Relaxed structures: amorphous Hf47Zr42Ti11 oxide

A learned potential made each cell by melting and quenching, and DFT then relaxed it at 0 K.

A cell of the glass, with its volume free (Hf16O68Ti4Zr14), relaxed in r2SCAN+rVV10:
102
Lattice="10.5962 0 0 0 10.5962 0 0 0 10.5962" pbc="T T T"
O 0.677 8.472 0.142
O 8.284 9.444 0.14
O 0.663 0.371 0.331
O 6.239 0.587 0.27
O 7.493 4.011 0.264
O 2.818 4.557 0.265
O 8.585 1.548 0.353
O 6.094 8.327 0.384
O 1.103 2.837 0.534
Hf 0.696 4.834 0.498
O 4.826 2.917 0.572
O 8.467 6.927 0.771
O 5.992 5.779 0.925
O 3.143 1.061 1.191
Zr 6.954 2.381 1.43
Hf 2.139 9.811 1.372
Ti 6.781 9.802 1.497
Hf 2.873 3.01 1.64
O 9.605 4.475 1.627
Hf 4.861 7.36 1.741
Zr 9.844 8.094 1.724
Zr 9.806 0.709 1.768
O 0.613 6.577 1.807
Hf 7.74 5.43 2
O 2.917 8.043 2.169
O 1.532 4.352 2.475
O 3.987 5.648 2.544
O 5.258 9.271 2.507
O 0.356 9.661 2.529
O 8.319 9.932 2.553
O 6.448 3.892 2.733
O 0.594 1.772 2.791
O 6.239 0.938 2.885
O 8.576 2.049 2.946
O 6.457 6.839 3.095
Zr 2.138 6.329 3.184
O 2.687 0.019 3.34
Zr 10.337 3.675 3.416
O 9.077 7.205 3.432
O 3.65 3.114 3.56
Hf 5.007 4.611 3.947
Hf 4.592 10.573 3.937
O 8.596 4.602 3.992
Hf 1.19 0.828 4.541
Hf 7.715 0.89 4.533
O 0.669 5.255 4.563
O 1.587 7.722 4.591
Zr 7.335 7.517 4.829
O 6.857 9.534 4.78
O 0.806 2.786 4.996
O 3.334 5.631 4.984
O 9.712 0.623 5.066
O 6.338 5.51 5.243
Zr 10.317 7.04 5.178
O 4.17 9.1 5.2
O 5.618 0.94 5.53
Zr 2.485 3.758 5.512
O 7.449 2.633 5.596
O 2.898 1.542 5.658
O 9.332 8.69 5.709
Ti 8.118 4.496 5.79
O 1.45 9.91 5.916
O 4.656 3.772 5.954
O 8.579 6.312 5.992
Zr 2.618 8.115 6.33
O 6.14 7.671 6.525
Zr 5.885 9.707 6.681
Zr 9.913 10.216 6.931
Hf 5.89 2.536 7.049
O 9.533 4.139 6.979
O 0.698 6.776 7.035
O 7.779 0.088 7.052
Hf 5.298 5.694 7.084
Zr 2.669 0.51 7.364
O 0.771 1.225 7.403
O 1.814 4.173 7.363
O 6.983 4.412 7.382
O 3.68 6.869 7.613
O 3.914 9.393 7.574
Ti 0.367 5.067 7.833
O 4.818 1.074 8.036
O 1.515 9.043 8.136
O 4.808 4.109 8.445
O 9.342 8.49 8.525
O 7.163 2.224 8.695
O 6.418 9.257 8.703
O 9.621 0.546 8.815
O 5.94 6.529 8.925
Hf 8.272 4.011 8.998
O 8.623 5.929 8.966
Ti 0.435 7.918 9.033
O 2.558 1.528 9.152
Zr 4.543 8.167 9.193
Hf 7.747 0.32 9.254
O 10.291 3.73 9.342
O 0.78 6.06 9.449
Hf 0.556 1.759 9.46
Hf 7.7 7.602 9.581
Zr 4.313 1.064 10.125
Hf 4.694 4.947 10.247
O 3.66 9.688 10.362
O 3.858 6.868 10.524

A cell of the glass, with its volume free (Hf16O66Ti3Zr14), relaxed in r2SCAN+rVV10:
99
Lattice="10.5649 0 0 0 10.5649 0 0 0 10.5649" pbc="T T T"
O 2.387 9.938 0.147
Hf 4.442 5.982 0.177
O 3.745 3.843 0.607
Hf 6.401 10.545 0.583
O 1.283 2.544 0.846
O 10.197 10.166 0.893
Zr 2.83 1.184 1.026
Hf 7.276 3.164 0.985
Zr 2.065 8.073 0.981
O 2.636 6.084 1.13
Hf 7.372 6.923 1.165
O 0.174 4.91 1.388
O 6.402 8.775 1.543
O 9.039 7.938 1.61
O 4.74 0.657 1.714
O 9.212 2.917 1.785
O 7.921 5.056 1.791
O 7.416 1.159 1.999
Hf 2.062 4.309 1.998
O 5.438 6.298 2.009
Zr 9.6 0.881 2.222
O 3.586 8.388 2.376
O 5.979 3.27 2.611
O 0.874 8.122 2.611
O 2.073 0.113 2.714
O 3.007 2.531 2.829
Zr 9.298 4.473 3.248
Zr 5.41 8.219 3.29
Hf 5.541 1.424 3.423
O 7.526 7.504 3.647
Zr 9.562 8.013 3.56
O 9.012 10.081 3.61
O 0.814 4.103 3.67
Zr 5.184 4.965 3.678
O 3.072 5.237 3.697
O 0.263 1.537 3.839
Zr 2.22 8.959 3.959
O 6.099 10.073 3.986
Ti 2.159 1.461 4.061
O 9.902 6.102 4.267
O 7.223 4.928 4.535
O 3.97 0.927 4.617
O 8.877 3.04 4.66
O 5.386 6.674 4.655
O 3.98 8.704 4.89
Zr 1.389 5.558 5.025
O 1.174 7.631 5.114
O 6.7 1.525 5.227
O 1.438 10.149 5.361
Zr 7.898 10.215 5.381
O 5.033 3.894 5.46
O 9.083 8.382 5.631
Hf 7.256 6.807 5.703
O 1.9 2.216 5.791
Hf 10.359 2.222 5.792
Zr 4.793 10.079 5.947
Zr 7.187 3.414 6.025
O 6.544 8.807 6.036
O 0.351 4.215 6.242
O 9.661 0.323 6.274
O 2.759 5.732 6.635
Hf 0.339 8.937 6.65
O 8.133 5.192 6.844
Ti 4.406 4.873 6.973
O 5.736 6.122 7.097
O 3.338 0.359 7.25
O 8.763 2.579 7.198
O 0.224 6.787 7.407
O 7.331 0.073 7.497
Ti 2.357 1.874 7.591
O 4.705 8.838 7.59
O 3.573 3.199 7.684
Zr 9.956 5.03 7.761
O 7.747 7.395 7.752
O 2.013 8.549 7.817
O 6.071 3.781 7.926
O 0.564 1.761 8.022
Hf 6.578 8.88 8.349
Hf 9.054 0.855 8.407
O 10.081 9.596 8.465
Zr 2.038 6.587 8.565
Hf 7.09 5.636 8.758
O 3.908 5.278 8.908
Hf 3.389 9.68 8.927
O 0.901 4.731 9.139
O 8.746 4.447 9.398
Hf 4.682 3.152 9.473
O 3.34 1.478 9.563
O 5.227 9.897 9.711
O 6.026 7.096 9.896
O 3.385 7.653 9.852
O 7.866 9.8 9.861
O 8.471 6.877 10.048
O 9.051 1.931 10.109
O 0.748 7.521 10.075
Hf 9.608 8.591 10.25
O 6.141 1.97 10.31
O 6.124 4.598 10.415
Hf 10.327 3.591 10.516

A cell of the glass, with its volume free (Hf15O66Ti4Zr14), relaxed in r2SCAN+rVV10:
99
Lattice="10.6184 0 0 0 10.6184 0 0 0 10.6184" pbc="T T T"
O 1.679 4.494 -0.001
Ti 4.48 8.172 0.239
O 9.177 0.138 0.482
Zr 0.547 0.42 0.617
O 6.126 9.118 0.648
O 2.77 0.731 0.857
Hf 8.409 4.611 0.976
O 6.536 3.692 1.094
Ti 0.958 5.764 1.126
O 5.611 1.256 1.213
O 5.349 6.676 1.231
O 8.499 8.382 1.515
O 0.758 2.198 1.638
Ti 2.597 2.756 1.64
O 3.43 8.839 1.632
O 9.972 5.494 2.005
O 0.734 9.574 1.99
O 3.803 4.313 2.125
O 8.777 2.931 2.171
Hf 6.665 7.888 2.202
O 2.142 6.545 2.254
Zr 4.134 0.08 2.492
Hf 7.032 1.883 2.515
Hf 5.606 4.933 2.493
O 7.519 5.852 2.46
O 7.711 0.023 2.922
O 1.503 4.065 2.908
O 3.324 1.89 3.007
Zr 9.486 9.632 2.993
Hf 1.894 8.374 3.144
O 5.487 9.174 3.218
Hf 10.453 2.868 3.399
O 10.473 7.862 3.503
O 10.285 0.792 3.553
O 6.276 3.378 3.696
O 5.715 0.944 3.93
Zr 9.099 6.361 3.888
Zr 2.869 5.225 3.952
O 4.908 6.147 3.992
O 7.527 7.941 4.085
O 2.909 9.905 4.054
O 9.873 4.604 4.556
O 2.222 7.079 4.774
Hf 6.717 9.885 4.762
O 8.825 2.321 5.032
O 0.94 2.239 5.116
O 8.858 9.876 5.09
O 4.037 3.759 5.216
O 7.556 5.587 5.207
Zr 5.51 2.376 5.38
Hf 6.045 6.934 5.545
O 1.779 4.688 5.585
Hf 10.135 0.885 5.7
O 0.796 9.818 5.734
O 3.838 1.227 5.844
O 9.804 7.027 5.797
O 5.169 8.863 5.83
Ti 2.545 10.27 5.999
Zr 2.489 2.79 6.21
Zr 8.67 4.188 6.223
O 6.449 0.5 6.442
Zr 1.1 6.401 6.392
O 6.919 3.093 6.729
O 7.294 8.326 6.744
Zr 9.261 8.72 6.9
O 5.346 5.991 7.057
O 1.932 1.001 7.328
O 3.026 9.099 7.3
O 9.299 0.105 7.442
O 9.575 2.627 7.542
O 10.557 5.081 7.629
Zr 7.737 1.45 7.847
O 8.109 5.541 7.826
Zr 5.421 9.535 7.83
O 0.36 7.785 7.877
O 2.448 6.272 7.956
O 2.258 3.576 8.102
O 4.779 1.197 8.728
Hf 0.302 3.382 8.843
Zr 6.398 6.012 8.757
O 7.001 10.384 8.902
O 5.736 7.888 9.047
Hf 2.084 8.136 8.988
O 8.8 8.222 8.978
Hf 9.61 6.334 9.072
Zr 2.838 0.823 9.314
O 5.182 4.511 9.428
Hf 3.19 4.917 9.356
O 7.402 2.471 9.496
O 3.859 9.466 9.555
O 0.948 1.751 9.685
O 1.334 9.854 9.714
O 9.775 4.438 10.1
Hf 5.53 2.504 10.188
O 3.298 6.874 10.175
O 7.875 6.124 10.32
O 3.501 2.837 10.412
O 0.559 6.938 10.377
Hf 7.964 9.377 10.367

A cell of the glass, with its volume free (Hf16O68Ti4Zr14), relaxed in r2SCAN+rVV10:
102
Lattice="10.6666 0 0 0 10.6666 0 0 0 10.6666" pbc="T T T"
O 6.003 1.321 0.111
O 0.281 3.64 0.189
O 9.287 6.623 0.185
O 1.744 9.111 0.203
Ti 8.024 7.985 0.435
O 3.654 4.099 0.533
Zr 2.143 2.641 0.558
O 6.837 9.55 0.648
O 4.164 9.435 0.694
O 5.019 6.878 0.862
Zr 0.417 7.581 0.926
O 9.518 9.058 0.866
O 0.718 0.522 1.047
O 8.557 0.899 0.987
O 3.317 1.05 0.956
Hf 9.467 4.734 1.08
Hf 5.454 4.972 1.391
O 2.459 6.988 1.387
Hf 6.743 0.96 1.894
O 7.463 4.535 1.892
O 7.385 7.325 2.039
Zr 2.564 10.087 1.957
O 0.176 5.918 2.088
Zr 5.482 8.498 2.055
O 1.76 3.363 2.399
Zr 9.826 10.61 2.444
O 9.636 3.345 2.556
Zr 2.252 5.451 2.655
O 5.857 2.564 2.792
O 0.728 9.006 2.777
O 4.221 5.247 2.958
O 3.687 8.782 3.074
O 5.902 10.402 3.202
O 8.457 9.224 3.437
O 0.438 1.227 3.537
O 8.169 1.235 3.49
O 3.059 0.673 3.716
Hf 7.827 3.457 3.66
Ti 0.359 3.064 3.804
O 5.732 7.639 3.99
O 2.105 6.874 4.216
Hf 7.775 7.356 4.162
Zr 4.684 1.739 4.4
O 1.144 4.643 4.386
O 7.223 5.34 4.475
O 9.612 6.683 4.727
Hf 0.474 8.059 4.723
Hf 3.867 7.759 4.828
Hf 7.436 10.439 4.827
O 9.458 3.449 4.95
O 10.409 10.025 5.003
Hf 1.524 0.464 5.162
O 6.628 2.955 5.247
O 4.149 3.466 5.206
O 2.278 9.101 5.544
O 1.612 2.506 5.605
O 5.816 0.67 5.662
O 4.086 5.929 5.811
O 7.5 8.643 5.847
Hf 2.517 4.592 5.883
Hf 5.857 4.81 5.936
O 8.342 0.709 6.374
Zr 9.788 4.858 6.385
O 4.751 8.718 6.409
O 3.257 0.65 6.521
O 10.494 8.245 6.63
O 1.022 5.8 6.713
O 0.704 0.54 7.123
Zr 6.817 1.992 7.138
O 7.877 4.302 7.061
O 6.385 6.407 7.219
Zr 9.74 10.018 7.229
Ti 3.292 9.453 7.361
O 10.571 3.412 7.615
O 5.516 3.603 7.587
Hf 2.182 1.903 7.734
O 2.709 3.877 7.725
Hf 6.358 8.355 7.75
O 9.393 6.158 8.021
O 2.412 8.05 8.023
Hf 0.54 7.129 8.173
O 5.956 0.519 8.395
O 7.99 9.466 8.404
O 7.951 2.124 8.791
Zr 7.581 5.457 8.797
O 4.673 9.005 8.895
O 2.605 10.571 8.89
O 0.062 9.035 8.962
Zr 4.302 4.173 9.137
O 3.868 6.08 9.062
O 9.747 0.569 9.25
O 3.66 2.165 9.295
Hf 9.919 2.697 9.282
O 1.158 1.8 9.516
O 7.088 7.363 9.517
Zr 7.708 0.336 9.74
Hf 4.458 0.319 9.888
Ti 0.836 10.477 9.86
O 8.695 4.194 9.965
O 1.256 6.669 9.967
O 6.053 4.694 10.095
Zr 3.318 7.562 10.175

A cell of the glass, with its volume free (Hf16O66Ti3Zr14), relaxed in r2SCAN+rVV10:
99
Lattice="10.6218 0 0 0 10.6218 0 0 0 10.6218" pbc="T T T"
O 8.382 0.246 0.142
O 9.847 8.197 0.137
Ti 6.671 6.629 0.248
O 2.147 10.163 0.344
O 6.095 1.548 0.401
Zr 2.253 5.252 0.524
Zr 2.037 1.525 0.949
Hf 5.224 3.405 0.96
Hf 9.322 1.66 1.148
O 6.558 4.969 1.093
O 0.223 5.836 1.304
O 1.433 3.62 1.681
O 3.912 4.799 1.653
O 2.738 7.011 1.711
O 8.05 6.913 1.78
O 5.578 7.276 1.751
Hf 3.244 9.058 1.852
O 5.364 9.87 1.952
Ti 6.009 0.945 2.171
O 0.335 1.141 2.218
O 4.279 1.938 2.223
Hf 10.071 7.648 2.23
O 9.146 3.455 2.321
O 7.855 0.882 2.476
O 6.567 3.072 2.643
Zr 7.027 8.642 2.563
Ti 0.05 4.352 2.697
O 1.045 8.766 2.722
O 2.626 0.188 2.831
Zr 7.497 5.028 2.933
O 8.963 9.116 2.908
Zr 4.243 6.412 3.011
O 9.64 5.877 3.454
O 3.918 8.384 3.686
Zr 0.612 10.501 3.783
O 5.658 5.124 3.912
O 5.904 0.851 4.103
Zr 3.763 1.455 4.171
Zr 7.802 2.168 4.202
O 6.745 7.668 4.232
O 2.956 3.325 4.45
O 0.311 3.948 4.476
O 9.569 1.277 4.55
O 8.136 4.149 4.705
O 3.678 6.271 5.043
O 1.807 1.108 5.084
Hf 4.448 4.386 5.445
O 9.359 7.411 5.388
O 10.338 9.767 5.463
O 4.973 2.443 5.631
Hf 9.65 5.387 5.599
O 1.96 9.045 5.676
O 4.046 10.505 5.736
Zr 3.742 8.158 5.807
O 7.346 9.967 5.804
Hf 1.391 3.006 5.926
O 0.895 6.275 5.947
Zr 7.53 7.972 6.079
O 7.571 1.76 6.164
Hf 9.115 0.392 6.443
Hf 5.843 0.67 6.388
Hf 0.272 8.129 6.58
O 2.755 4.298 6.826
O 7.863 5.966 6.786
Hf 2.188 0.13 6.963
O 5.535 8.123 6.954
O 0.232 1.581 7.056
O 0.044 4.148 7.079
O 5.259 4.59 7.25
O 8.959 8.945 7.497
O 2.695 1.946 7.572
O 2.619 7.397 7.598
Hf 1.618 5.646 7.927
O 5.449 1.737 8.071
O 8.118 3.387 8.084
O 10.408 6.796 8.129
O 0.911 9.609 8.117
O 3.61 9.725 8.164
Hf 6.945 4.977 8.275
O 8.886 0.868 8.449
Zr 4.006 3.246 8.472
O 6.641 10.235 8.571
Zr 10.057 2.783 8.716
Hf 5.365 8.693 8.965
Hf 7.118 1.752 9.281
O 3.105 4.955 9.308
O 5.747 6.606 9.275
Zr 2.229 8.712 9.411
O 0.475 4.531 9.549
Zr 8.604 9.463 9.478
O 5.851 3.666 9.613
O 8.128 5.871 9.779
O 1.548 6.86 9.912
Hf 10.059 6.261 10.001
O 0.408 1.773 10.337
O 8.647 2.84 10.337
O 7.004 8.499 10.4
O 3.436 2.622 10.45
O 4.012 8.541 10.466

A cell of the glass, with its volume free (Hf15O66Ti4Zr14), relaxed in r2SCAN+rVV10:
99
Lattice="10.5439 0 0 0 10.5439 0 0 0 10.5439" pbc="T T T"
O 10.475 1.819 0.044
O 7.995 5.757 0.18
O 7.972 0.878 0.336
Zr 3.499 8.297 0.258
O 5.281 4.899 0.438
O 2.873 6.347 0.42
O 5.063 1.953 0.456
O 10.498 6.514 0.584
O 10.017 9.632 0.849
O 2.027 1.033 0.887
Ti 8.899 2.308 0.875
Zr 6.746 7.407 0.853
Hf 6.013 0.319 1
O 7.292 3.486 1.006
Hf 1.402 2.98 1.088
O 9.96 4 1.07
O 3.26 3.839 1.216
Ti 0.494 8.041 1.237
O 4.257 9.891 1.285
O 7.259 9.203 1.579
Hf 5.432 3.16 1.918
O 4.787 7.225 1.891
Ti 3.774 5.702 1.984
Hf 8.457 4.984 2.1
O 2.223 8.444 2.296
Zr 2.604 10.533 2.527
O 9.122 1.769 2.639
O 6.479 1.481 2.696
O 7.309 6.49 2.73
Zr 8.996 9.973 2.703
O 9.966 8.197 2.789
O 1.104 3.259 3.038
O 0.643 0.19 3.153
O 4.817 4.672 3.172
O 2.395 5.955 3.186
O 3.785 1.426 3.366
O 7.247 3.914 3.396
O 9.904 5.543 3.387
O 5.565 9.816 4.029
O 8.048 8.827 4.217
Zr 0.262 1.793 4.319
Hf 1.063 4.897 4.435
Hf 2.781 7.716 4.365
Hf 7.62 2.137 4.454
Zr 9.336 7.21 4.491
Zr 6.2 5.295 4.583
O 2.932 9.8 4.606
O 8.992 0.518 4.713
Ti 4.519 0.494 4.821
O 9.393 3.205 4.839
O 4.839 7.083 4.856
O 0.848 7.6 4.852
O 5.861 1.706 5.432
Hf 6.338 8.561 5.377
O 1.456 3.221 5.485
O 7.543 6.64 5.509
O 2.35 5.859 5.73
O 4.67 4.618 5.824
O 7.056 3.834 5.881
O 10.187 5.542 5.955
O 0.677 0.901 6.157
O 9.586 8.087 6.437
O 3.51 1.387 6.455
O 2.962 8.022 6.489
O 4.944 9.764 6.537
Hf 8.979 3.902 6.704
Zr 9.655 10.189 6.662
O 8.496 1.8 6.905
Zr 5.001 2.96 6.915
Hf 4.108 6.255 6.904
Hf 1.008 7.12 6.986
O 7.506 9.362 7.008
O 5.883 7.322 7.233
Hf 2.838 10.009 7.177
Zr 1.623 2.505 7.373
O 0.952 9.168 7.439
Zr 8.213 7.217 7.733
O 0.028 3.679 7.94
O 3.275 3.373 8.093
O 8.038 5.186 8.114
O 2.613 6.196 8.306
O 5.116 5.051 8.407
Zr 5.74 9.018 8.426
O 1.876 0.841 8.535
O 6.24 2.671 8.466
O 10.181 6.616 8.48
O 9.54 0.083 8.637
Zr 7.806 1.305 8.782
O 3.714 9.311 8.855
O 6.23 0.118 9.416
O 7.57 8.048 9.382
O 8.537 3.152 9.486
Hf 6.743 4.365 9.598
Zr 3.403 4.814 9.683
Hf 10.063 4.982 9.685
Hf 0.636 0.031 9.923
O 1.397 4.205 9.986
O 5.256 7.702 10.001
O 1.559 8.805 10.335
